Relaxed surfaces of HfTi7 (P-6m2)

Miller indices refer to the conventional cell with roughly a = 5.9 Å, c = 4.7 Å. A slab's termination, or an adsorbate's site, needn't be the most stable one. Unless it was free, the lattice is the bulk crystal's, which may come from another functional.

A (30-31) slab (6 Hf and 42 Ti atoms), relaxed in r2SCAN with the first 24 atoms held:
48
Lattice="5.9495 0 0 2.9748 14.973 0 0 0 23.8692" pbc="T T F"
Ti 1.429 1.709 6.326
Ti 4.52 1.709 6.326
Ti 2.975 14.295 6.347
Ti 5.95 14.473 6.5
Hf 2.975 7.064 7.057
Ti 1.489 4.611 7.184
Ti 4.46 4.611 7.184
Ti 5.95 7.046 7.25
Ti 2.975 9.889 7.98
Ti 5.95 9.871 8.018
Ti 4.436 12.364 7.953
Ti 7.463 12.364 7.953
Hf 2.975 2.556 8.615
Ti 5.95 2.634 8.624
Ti 1.403 0.124 8.677
Ti 4.547 0.124 8.677
Ti 2.975 5.432 9.512
Ti 5.95 5.418 9.475
Ti 4.452 7.915 9.48
Ti 7.447 7.915 9.48
Ti 4.428 10.698 10.263
Ti 7.471 10.698 10.263
Ti 2.975 13.196 10.271
Hf 5.95 13.2 10.281
Ti 5.95 1.065 11.001
Ti 2.975 1.071 11.118
Ti 1.487 3.57 11.155
Ti 4.462 3.57 11.155
Ti 1.494 6.321 11.95
Ti 4.455 6.321 11.95
Ti 2.975 8.794 11.908
Hf 5.95 8.897 11.912
Ti 2.975 11.581 12.684
Ti 4.383 14.127 12.693
Ti 7.516 14.127 12.693
Ti 5.95 11.772 12.864
Ti 1.477 1.848 13.367
Ti 4.473 1.848 13.367
Ti 2.975 4.376 13.428
Hf 5.95 4.358 13.608
Ti 2.975 7.212 14.198
Ti 5.95 7.267 14.234
Ti 4.392 9.678 14.211
Ti 7.507 9.678 14.211
Ti 5.95 14.713 14.863
Ti 4.387 12.523 15.013
Ti 7.512 12.523 15.013
Hf 5.95 0.07 15.161

A (30-31) slab with Cl added as an adsorbate (1 Cl, 12 Hf and 84 Ti atoms), relaxed in r2SCAN with the first 48 atoms held:
97
Lattice="11.899 0 0 2.9748 14.973 0 0 0 23.8692" pbc="T T F"
Ti 1.429 1.709 6.326
Ti 4.52 1.709 6.326
Ti 7.379 1.709 6.326
Ti 10.47 1.709 6.326
Ti 2.975 14.295 6.347
Ti 8.924 14.295 6.347
Ti 5.95 14.473 6.5
Ti 11.899 14.473 6.5
Hf 2.975 7.064 7.057
Hf 8.924 7.064 7.057
Ti 1.489 4.611 7.184
Ti 4.46 4.611 7.184
Ti 7.439 4.611 7.184
Ti 10.41 4.611 7.184
Ti 5.95 7.046 7.25
Ti 11.899 7.046 7.25
Ti 2.975 9.889 7.98
Ti 5.95 9.871 8.018
Ti 8.924 9.889 7.98
Ti 11.899 9.871 8.018
Ti 4.436 12.364 7.953
Ti 7.463 12.364 7.953
Ti 10.386 12.364 7.953
Ti 13.412 12.364 7.953
Hf 2.975 2.556 8.615
Ti 5.95 2.634 8.624
Hf 8.924 2.556 8.615
Ti 11.899 2.634 8.624
Ti 1.403 0.124 8.677
Ti 4.547 0.124 8.677
Ti 7.352 0.124 8.677
Ti 10.496 0.124 8.677
Ti 2.975 5.432 9.512
Ti 5.95 5.418 9.475
Ti 8.924 5.432 9.512
Ti 11.899 5.418 9.475
Ti 4.452 7.915 9.48
Ti 7.447 7.915 9.48
Ti 10.402 7.915 9.48
Ti 13.396 7.915 9.48
Ti 4.428 10.698 10.263
Ti 7.471 10.698 10.263
Ti 10.378 10.698 10.263
Ti 13.42 10.698 10.263
Ti 2.975 13.196 10.271
Hf 5.95 13.2 10.281
Ti 8.924 13.196 10.271
Hf 11.899 13.2 10.281
Ti 5.955 1.06 10.998
Ti 11.908 1.074 10.995
Ti 2.974 1.078 11.117
Ti 8.922 1.069 11.112
Ti 4.478 3.559 11.147
Ti 10.406 3.563 11.145
Ti 1.49 3.587 11.159
Ti 7.436 3.569 11.154
Ti 4.445 6.308 11.925
Ti 7.434 6.315 11.937
Ti 10.405 6.317 11.924
Ti 2.979 8.8 11.934
Ti 8.914 8.793 11.907
Hf 5.941 8.889 11.903
Ti 1.48 6.343 12.005
Hf 11.892 8.922 11.952
Ti 2.987 11.581 12.668
Ti 8.942 11.582 12.679
Ti 4.387 14.131 12.69
Ti 7.521 14.137 12.693
Ti 10.338 14.13 12.693
Ti 13.478 14.147 12.686
Ti 5.98 11.777 12.847
Ti 11.933 11.792 12.894
Ti 1.475 1.845 13.36
Ti 4.486 1.85 13.365
Ti 7.428 1.855 13.363
Ti 10.419 1.854 13.361
Ti 2.999 4.368 13.413
Ti 8.934 4.392 13.428
Hf 5.939 4.376 13.609
Hf 11.877 4.351 13.593
Ti 3.054 7.157 14.226
Ti 8.888 7.208 14.2
Ti 11.772 7.216 14.25
Ti 5.941 7.271 14.233
Ti 4.429 9.7 14.198
Ti 7.48 9.71 14.183
Ti 10.243 9.666 14.212
Ti 13.498 9.743 14.231
Ti 5.95 14.726 14.865
Ti 11.898 14.721 14.852
Ti 4.416 12.532 15.019
Ti 7.532 12.524 15.009
Ti 10.353 12.53 15.025
Ti 13.503 12.529 14.984
Hf 0.022 0.084 15.162
Hf 5.969 0.071 15.161
Cl 13.342 7.87 15.989

A (30-31) slab with Cl added as an adsorbate (1 Cl, 12 Hf and 84 Ti atoms), relaxed in r2SCAN with the first 48 atoms held:
97
Lattice="11.899 0 0 2.9748 14.973 0 0 0 23.8692" pbc="T T F"
Hf 5.95 0.023 6.234
Hf 11.899 0.023 6.234
Ti 4.409 12.478 6.349
Ti 7.49 12.478 6.349
Ti 10.358 12.478 6.349
Ti 13.44 12.478 6.349
Ti 5.95 14.695 6.464
Ti 11.899 14.695 6.464
Ti 5.95 7.218 7.121
Ti 11.899 7.218 7.121
Ti 2.975 7.182 7.245
Ti 8.924 7.182 7.245
Ti 4.433 9.641 7.161
Ti 7.466 9.641 7.161
Ti 10.382 9.641 7.161
Ti 13.416 9.641 7.161
Hf 5.95 4.337 7.834
Hf 11.899 4.337 7.834
Ti 1.491 1.835 7.987
Ti 4.459 1.835 7.987
Ti 7.44 1.835 7.987
Ti 10.408 1.835 7.987
Ti 2.975 4.358 7.987
Ti 8.924 4.358 7.987
Ti 5.95 11.694 8.537
Ti 11.899 11.694 8.537
Ti 2.975 11.574 8.671
Ti 8.924 11.574 8.671
Ti 4.411 14.087 8.663
Ti 7.488 14.087 8.663
Ti 10.361 14.087 8.663
Ti 13.437 14.087 8.663
Ti 1.521 6.298 9.494
Ti 4.428 6.298 9.494
Ti 7.471 6.298 9.494
Ti 10.378 6.298 9.494
Ti 2.975 8.796 9.486
Hf 5.95 8.8 9.475
Ti 8.924 8.796 9.486
Hf 11.899 8.8 9.475
Ti 2.975 1.032 10.244
Ti 8.924 1.032 10.244
Ti 5.95 1.018 10.281
Ti 11.899 1.018 10.281
Ti 1.497 3.515 10.276
Ti 4.452 3.515 10.276
Ti 7.447 3.515 10.276
Ti 10.402 3.515 10.276
Hf 11.899 13.149 11.047
Ti 2.977 13.154 11.051
Hf 5.949 13.157 11.051
Ti 8.925 13.154 11.051
Ti 10.371 10.644 11.163
Ti 13.425 10.649 11.165
Ti 4.424 10.652 11.159
Ti 7.473 10.652 11.16
Ti 2.976 5.401 11.934
Ti 5.954 5.38 11.86
Ti 8.919 5.411 11.927
Ti 11.904 5.369 11.865
Ti 4.448 7.854 11.949
Ti 7.445 7.865 11.953
Ti 10.402 7.852 11.956
Ti 13.387 7.858 11.954
Ti 1.413 0.079 12.714
Ti 4.553 0.091 12.66
Ti 7.364 0.083 12.66
Ti 10.482 0.084 12.664
Hf 8.919 2.541 12.732
Ti 5.952 2.607 12.729
Hf 2.967 2.525 12.778
Ti 11.901 2.586 12.757
Ti 5.934 9.821 13.389
Ti 11.887 9.815 13.392
Ti 2.981 9.852 13.431
Ti 8.926 9.851 13.439
Ti 4.431 12.337 13.389
Ti 7.454 12.346 13.404
Ti 10.38 12.34 13.389
Ti 13.415 12.349 13.414
Ti 5.947 6.986 14.129
Ti 11.895 6.988 14.126
Ti 1.501 4.572 14.213
Ti 4.457 4.584 14.202
Ti 7.457 4.561 14.201
Ti 10.399 4.586 14.19
Hf 2.974 7.034 14.389
Hf 8.917 7.034 14.393
Ti 6.031 14.448 14.896
Ti 11.935 14.379 14.875
Ti 4.543 1.685 15.037
Ti 7.372 1.654 14.995
Ti 10.417 1.7 15.034
Ti 8.866 14.247 14.993
Ti 2.892 14.359 15.042
Ti 1.404 1.68 15.089
Cl 4.557 14.722 16.841

A (30-31) slab with Cl added as an adsorbate (1 Cl, 12 Hf and 84 Ti atoms), relaxed in r2SCAN with the first 48 atoms held:
97
Lattice="11.899 0 0 2.9748 14.973 0 0 0 23.8692" pbc="T T F"
Ti 1.429 1.709 6.326
Ti 4.52 1.709 6.326
Ti 7.379 1.709 6.326
Ti 10.47 1.709 6.326
Ti 2.975 14.295 6.347
Ti 8.924 14.295 6.347
Ti 5.95 14.473 6.5
Ti 11.899 14.473 6.5
Hf 2.975 7.064 7.057
Hf 8.924 7.064 7.057
Ti 1.489 4.611 7.184
Ti 4.46 4.611 7.184
Ti 7.439 4.611 7.184
Ti 10.41 4.611 7.184
Ti 5.95 7.046 7.25
Ti 11.899 7.046 7.25
Ti 2.975 9.889 7.98
Ti 5.95 9.871 8.018
Ti 8.924 9.889 7.98
Ti 11.899 9.871 8.018
Ti 4.436 12.364 7.953
Ti 7.463 12.364 7.953
Ti 10.386 12.364 7.953
Ti 13.412 12.364 7.953
Hf 2.975 2.556 8.615
Ti 5.95 2.634 8.624
Hf 8.924 2.556 8.615
Ti 11.899 2.634 8.624
Ti 1.403 0.124 8.677
Ti 4.547 0.124 8.677
Ti 7.352 0.124 8.677
Ti 10.496 0.124 8.677
Ti 2.975 5.432 9.512
Ti 5.95 5.418 9.475
Ti 8.924 5.432 9.512
Ti 11.899 5.418 9.475
Ti 4.452 7.915 9.48
Ti 7.447 7.915 9.48
Ti 10.402 7.915 9.48
Ti 13.396 7.915 9.48
Ti 4.428 10.698 10.263
Ti 7.471 10.698 10.263
Ti 10.378 10.698 10.263
Ti 13.42 10.698 10.263
Ti 2.975 13.196 10.271
Hf 5.95 13.2 10.281
Ti 8.924 13.196 10.271
Hf 11.899 13.2 10.281
Ti 5.958 1.061 10.995
Ti 11.899 1.073 11.005
Ti 2.968 1.065 11.111
Ti 8.927 1.081 11.118
Ti 4.462 3.549 11.142
Ti 1.503 3.576 11.164
Ti 7.429 3.576 11.158
Ti 10.415 3.576 11.158
Ti 4.45 6.312 11.873
Ti 2.981 8.78 11.915
Ti 8.921 8.798 11.912
Hf 5.942 8.884 11.917
Hf 11.901 8.901 11.913
Ti 1.487 6.321 11.966
Ti 7.44 6.322 11.97
Ti 10.399 6.328 11.958
Ti 2.968 11.576 12.684
Ti 8.928 11.582 12.686
Ti 4.381 14.131 12.689
Ti 7.519 14.131 12.691
Ti 10.335 14.122 12.691
Ti 13.462 14.13 12.69
Ti 5.952 11.768 12.861
Ti 11.902 11.774 12.867
Ti 4.474 1.852 13.348
Ti 7.419 1.846 13.369
Ti 10.422 1.85 13.37
Ti 1.486 1.856 13.374
Ti 8.915 4.368 13.433
Ti 2.977 4.357 13.542
Hf 11.904 4.362 13.605
Hf 5.961 4.34 13.66
Ti 3.021 7.193 14.216
Ti 5.869 7.241 14.249
Ti 8.898 7.21 14.206
Ti 11.908 7.267 14.233
Ti 4.393 9.692 14.218
Ti 7.505 9.676 14.203
Ti 10.338 9.668 14.215
Ti 13.448 9.68 14.211
Ti 5.948 14.713 14.854
Ti 11.896 14.716 14.867
Ti 4.387 12.53 15.016
Ti 7.51 12.519 15.01
Ti 10.339 12.518 15.015
Ti 13.465 12.524 15.011
Hf 5.945 0.065 15.157
Hf 11.9 0.072 15.157
Cl 4.406 5.5 15.586

A (30-31) slab with OH added as an adsorbate (1 H, 12 Hf, 1 O and 84 Ti atoms), relaxed in r2SCAN with the first 48 atoms held:
98
Lattice="11.899 0 0 2.9748 14.973 0 0 0 23.8692" pbc="T T F"
Ti 1.429 1.709 6.326
Ti 4.52 1.709 6.326
Ti 7.379 1.709 6.326
Ti 10.47 1.709 6.326
Ti 2.975 14.295 6.347
Ti 8.924 14.295 6.347
Ti 5.95 14.473 6.5
Ti 11.899 14.473 6.5
Hf 2.975 7.064 7.057
Hf 8.924 7.064 7.057
Ti 1.489 4.611 7.184
Ti 4.46 4.611 7.184
Ti 7.439 4.611 7.184
Ti 10.41 4.611 7.184
Ti 5.95 7.046 7.25
Ti 11.899 7.046 7.25
Ti 2.975 9.889 7.98
Ti 5.95 9.871 8.018
Ti 8.924 9.889 7.98
Ti 11.899 9.871 8.018
Ti 4.436 12.364 7.953
Ti 7.463 12.364 7.953
Ti 10.386 12.364 7.953
Ti 13.412 12.364 7.953
Hf 2.975 2.556 8.615
Ti 5.95 2.634 8.624
Hf 8.924 2.556 8.615
Ti 11.899 2.634 8.624
Ti 1.403 0.124 8.677
Ti 4.547 0.124 8.677
Ti 7.352 0.124 8.677
Ti 10.496 0.124 8.677
Ti 2.975 5.432 9.512
Ti 5.95 5.418 9.475
Ti 8.924 5.432 9.512
Ti 11.899 5.418 9.475
Ti 4.452 7.915 9.48
Ti 7.447 7.915 9.48
Ti 10.402 7.915 9.48
Ti 13.396 7.915 9.48
Ti 4.428 10.698 10.263
Ti 7.471 10.698 10.263
Ti 10.378 10.698 10.263
Ti 13.42 10.698 10.263
Ti 2.975 13.196 10.271
Hf 5.95 13.2 10.281
Ti 8.924 13.196 10.271
Hf 11.899 13.2 10.281
Ti 5.951 1.062 10.999
Ti 11.901 1.073 10.999
Ti 2.972 1.077 11.117
Ti 8.92 1.073 11.114
Ti 1.489 3.578 11.158
Ti 4.474 3.561 11.15
Ti 7.436 3.571 11.155
Ti 10.405 3.566 11.15
Ti 4.449 6.306 11.931
Ti 7.436 6.313 11.944
Ti 10.4 6.319 11.931
Ti 2.983 8.794 11.947
Ti 8.915 8.793 11.902
Hf 5.948 8.888 11.899
Ti 1.482 6.33 11.987
Hf 11.901 8.92 11.954
Ti 2.976 11.579 12.669
Ti 8.932 11.585 12.674
Ti 4.382 14.133 12.692
Ti 7.515 14.136 12.694
Ti 10.331 14.135 12.694
Ti 13.471 14.142 12.692
Ti 5.962 11.777 12.844
Ti 11.917 11.798 12.901
Ti 1.471 1.846 13.366
Ti 4.477 1.848 13.368
Ti 7.424 1.855 13.366
Ti 10.415 1.853 13.365
Ti 2.993 4.365 13.422
Ti 8.93 4.393 13.434
Hf 5.937 4.374 13.614
Hf 11.881 4.356 13.596
Ti 3.013 7.158 14.223
Ti 8.899 7.214 14.205
Ti 11.824 7.224 14.246
Ti 5.935 7.269 14.237
Ti 4.45 9.706 14.186
Ti 7.482 9.707 14.179
Ti 10.249 9.685 14.192
Ti 13.512 9.715 14.247
Ti 11.892 14.71 14.848
Ti 5.946 14.721 14.866
Ti 4.398 12.52 15.013
Ti 7.512 12.52 15.011
Ti 10.333 12.525 15.026
Ti 13.488 12.519 14.997
Hf 5.955 0.068 15.161
Hf 11.907 0.076 15.16
O 13.359 7.9 15.397
H 13.387 7.94 16.361

A (30-31) slab with OH added as an adsorbate (1 H, 12 Hf, 1 O and 84 Ti atoms), relaxed in r2SCAN with the first 48 atoms held:
98
Lattice="11.899 0 0 2.9748 14.973 0 0 0 23.8692" pbc="T T F"
Hf 5.95 0.023 6.234
Hf 11.899 0.023 6.234
Ti 4.409 12.478 6.349
Ti 7.49 12.478 6.349
Ti 10.358 12.478 6.349
Ti 13.44 12.478 6.349
Ti 5.95 14.695 6.464
Ti 11.899 14.695 6.464
Ti 5.95 7.218 7.121
Ti 11.899 7.218 7.121
Ti 2.975 7.182 7.245
Ti 8.924 7.182 7.245
Ti 4.433 9.641 7.161
Ti 7.466 9.641 7.161
Ti 10.382 9.641 7.161
Ti 13.416 9.641 7.161
Hf 5.95 4.337 7.834
Hf 11.899 4.337 7.834
Ti 1.491 1.835 7.987
Ti 4.459 1.835 7.987
Ti 7.44 1.835 7.987
Ti 10.408 1.835 7.987
Ti 2.975 4.358 7.987
Ti 8.924 4.358 7.987
Ti 5.95 11.694 8.537
Ti 11.899 11.694 8.537
Ti 2.975 11.574 8.671
Ti 8.924 11.574 8.671
Ti 4.411 14.087 8.663
Ti 7.488 14.087 8.663
Ti 10.361 14.087 8.663
Ti 13.437 14.087 8.663
Ti 1.521 6.298 9.494
Ti 4.428 6.298 9.494
Ti 7.471 6.298 9.494
Ti 10.378 6.298 9.494
Ti 2.975 8.796 9.486
Hf 5.95 8.8 9.475
Ti 8.924 8.796 9.486
Hf 11.899 8.8 9.475
Ti 2.975 1.032 10.244
Ti 8.924 1.032 10.244
Ti 5.95 1.018 10.281
Ti 11.899 1.018 10.281
Ti 1.497 3.515 10.276
Ti 4.452 3.515 10.276
Ti 7.447 3.515 10.276
Ti 10.402 3.515 10.276
Hf 5.952 13.143 11.05
Ti 8.919 13.145 11.049
Ti 2.97 13.158 11.047
Hf 11.904 13.15 11.042
Ti 7.47 10.643 11.166
Ti 4.41 10.651 11.156
Ti 10.382 10.658 11.15
Ti 13.422 10.652 11.168
Ti 2.969 5.402 11.913
Ti 5.947 5.37 11.91
Ti 11.905 5.382 11.868
Ti 4.442 7.864 11.936
Ti 10.396 7.869 11.932
Ti 13.396 7.875 11.947
Ti 8.924 5.387 11.964
Ti 7.444 7.856 12.007
Ti 1.411 0.058 12.675
Ti 4.549 0.095 12.657
Ti 7.371 0.061 12.67
Ti 10.488 0.099 12.655
Hf 2.963 2.506 12.731
Ti 5.971 2.585 12.732
Ti 11.905 2.588 12.726
Hf 8.909 2.522 12.77
Ti 5.903 9.833 13.389
Ti 11.857 9.815 13.404
Ti 8.954 9.881 13.425
Ti 4.416 12.329 13.405
Ti 10.384 12.336 13.407
Ti 7.451 12.363 13.408
Ti 13.403 12.355 13.407
Ti 2.994 9.84 13.453
Ti 1.464 4.527 14.156
Ti 4.439 4.546 14.151
Ti 7.351 4.515 14.218
Ti 10.541 4.569 14.17
Ti 5.876 7.024 14.2
Ti 11.936 6.981 14.16
Hf 8.99 7.085 14.347
Hf 2.965 7.015 14.362
Ti 6.01 14.42 14.859
Ti 11.987 14.403 14.867
Ti 1.423 1.663 14.993
Ti 7.362 1.67 14.963
Ti 2.886 14.271 15.007
Ti 8.804 14.278 15.006
Ti 4.506 1.683 15.085
Ti 10.466 1.671 15.08
O 7.346 6.328 15.489
H 7.218 6.217 16.439
